Relaxed point defects in CaLaCd4 (Imm2)

Each is one defect in a periodic cell, named by the atoms that it adds and removes. Nearby atoms may have rearranged, and its site needn't be the most stable one. Unless it was free, the lattice is the bulk crystal's, which may come from another functional.

One Ca vacancy (Ca7Cd32La8), relaxed in r2SCAN:
47
Lattice="0 -7.6965 -8.4078 9.9573 7.6965 0 19.9147 15.393 16.8156" pbc="T T T"
La 4.979 -3.826 -7.813
Cd 7.466 -1.547 -6.767
Cd 4.954 -1.514 -5.319
Cd 9.958 1.529 -5.318
Ca 2.467 -3.831 -4.191
La 7.454 0.023 -3.645
Cd 5.009 -2.237 -2.55
Cd 9.958 2.21 -2.516
Cd 7.485 2.294 -1.101
Cd 12.43 2.294 -1.101
Cd 12.481 5.366 -1.13
Ca 5.022 0.022 0.01
Ca 19.915 7.718 0.042
La 14.936 3.87 0.595
La 9.958 3.952 0.604
Cd 2.493 1.592 1.641
Cd 12.45 6.149 1.641
Cd 7.486 1.637 1.681
Cd 17.443 6.104 1.681
Cd 9.958 6.21 3.092
Cd 14.961 6.182 3.089
Cd 14.962 9.256 3.09
Cd 19.915 9.258 3.103
Ca 7.491 3.875 4.217
Ca 12.424 3.875 4.217
La 12.461 7.719 4.763
La 17.443 7.719 4.847
Cd 9.958 5.529 5.893
Cd 14.906 5.459 5.858
Cd 19.915 9.939 5.909
Cd 14.906 9.979 5.859
Cd 17.392 10.071 7.278
Cd 22.438 10.071 7.278
Cd 17.442 13.143 7.307
Cd 22.388 13.143 7.307
Ca 14.893 7.719 8.418
La 19.915 11.486 9.012
Cd 17.422 9.288 10.049
Cd 12.429 9.334 10.088
Cd 22.387 13.8 10.089
Cd 19.915 13.876 11.511
Cd 24.868 16.952 11.497
Ca 17.448 11.562 12.625
La 22.387 15.415 13.255
Cd 19.915 13.194 14.318
Cd 24.924 17.676 14.266
Cd 27.349 20.759 15.686

One La vacancy (Ca8Cd32La7), relaxed in r2SCAN:
47
Lattice="0 -7.6965 -8.4078 9.9573 7.6965 0 19.9147 15.393 16.8156" pbc="T T T"
Cd 7.476 -1.602 -6.753
Cd 5.009 -1.546 -5.297
Cd 9.957 1.579 -5.338
Ca 12.435 3.848 -4.198
La 7.466 0.003 -3.597
Cd 4.989 -2.27 -2.518
Cd 9.957 2.241 -2.539
Cd 7.469 2.303 -1.116
Cd 12.446 2.303 -1.116
Cd 12.446 5.394 -1.116
Ca 14.936 7.696 0.029
La 5.008 3.848 0.599
La 9.957 3.848 0.579
La 14.907 3.848 0.599
Cd 2.512 1.603 1.689
Cd 7.476 1.602 1.655
Cd 12.439 6.094 1.655
Cd 17.403 6.093 1.689
Cd 9.957 6.176 3.044
Cd 19.915 9.217 3.044
Cd 14.906 6.15 3.111
Cd 14.966 9.243 3.111
Ca 17.424 11.545 4.215
Ca 22.405 11.545 4.215
La 12.449 7.699 4.811
La 17.423 7.694 4.811
Cd 9.957 5.453 5.833
Cd 19.915 9.94 5.833
Cd 14.925 5.427 5.89
Cd 14.947 9.966 5.89
Cd 17.487 10.033 7.335
Cd 22.342 10.033 7.335
Cd 17.487 13.057 7.335
Cd 22.342 13.057 7.335
Ca 19.915 7.796 8.403
Ca 19.915 15.294 8.403
Ca 24.893 15.393 8.437
Cd 12.439 9.299 10.063
Cd 17.403 9.3 10.097
Cd 22.427 13.79 10.097
Cd 19.915 13.814 11.478
Cd 24.863 16.939 11.519
Ca 27.394 19.241 12.618
La 22.406 15.39 13.219
Cd 19.915 13.152 14.276
Cd 24.883 17.663 14.297
Cd 27.383 20.787 15.699

One Cd vacancy (Ca8Cd31La8), relaxed in r2SCAN:
47
Lattice="0 -7.6965 -8.4078 9.9573 7.6965 0 19.9147 15.393 16.8156" pbc="T T T"
La 4.984 -3.841 -7.799
Cd 7.472 -1.601 -6.753
Cd 4.998 -1.522 -5.315
Ca 12.514 3.875 -4.167
La 7.507 0.006 -3.651
Cd 9.957 2.277 -2.649
Cd 5 -2.206 -2.524
Cd 7.472 2.297 -1.145
Cd 12.442 2.297 -1.145
Cd 12.453 5.395 -1.123
Ca 9.957 7.673 0.013
Ca 14.956 7.677 0.035
La 9.957 3.853 0.566
La 14.93 3.855 0.608
Cd 7.471 1.623 1.654
Cd 12.443 6.095 1.655
Cd 17.426 6.057 1.671
Cd 12.402 9.252 1.72
Cd 9.957 6.081 3.075
Cd 14.917 6.175 3.093
Cd 14.937 9.247 3.116
Cd 19.915 9.27 3.1
Ca 17.413 11.555 4.235
Ca 22.416 11.555 4.235
La 12.407 7.702 4.757
La 17.421 7.696 4.786
Cd 9.957 5.489 5.887
Cd 14.915 5.491 5.884
Cd 14.962 9.921 5.908
Cd 19.915 9.957 5.894
Cd 17.444 9.985 7.333
Cd 22.385 9.985 7.333
Cd 17.441 13.075 7.3
Cd 22.388 13.075 7.3
Ca 19.915 15.384 8.404
Ca 24.873 15.374 8.443
La 19.915 11.501 9.089
Cd 12.444 9.32 10.062
Cd 22.404 13.753 10.079
Cd 27.427 16.949 10.128
Cd 19.915 13.877 11.487
Cd 24.892 16.944 11.523
Ca 27.315 19.268 12.649
La 22.408 15.393 13.194
Cd 19.915 13.143 14.254
Cd 24.868 17.617 14.316
Cd 27.377 20.788 15.692
